Relaxed point defects in LaKTaNaO5 (P4/nmm)

Each is one defect in a periodic cell, named by the atoms that it adds and removes. Nearby atoms may have rearranged, and its site needn't be the most stable one. Unless it was free, the lattice is the bulk crystal's, which may come from another functional.

One interstitial He atom (HeK2La2Na2O10Ta2), relaxed in r2SCAN with the lattice free:
19
Lattice="5.7934 0 0 0 5.7934 0 0.0001 0 8.3724" pbc="T T T"
He 4.362 4.39 0.29
O 0.144 0.172 1.45
O 2.786 0.172 1.45
O 0.144 2.814 1.45
O 2.786 2.814 1.45
Ta 1.465 1.493 2.043
Na 4.362 4.39 2.262
O 1.465 1.493 3.889
K 4.362 1.493 4.214
K 1.465 4.39 4.214
O 4.362 4.39 4.457
Na 1.465 1.493 6.169
Ta 4.362 4.39 6.294
O 3.036 3.064 6.872
O 5.688 3.064 6.872
O 3.036 5.716 6.872
O 5.688 5.716 6.872
La 4.362 1.493 8.354
La 1.465 4.39 8.354
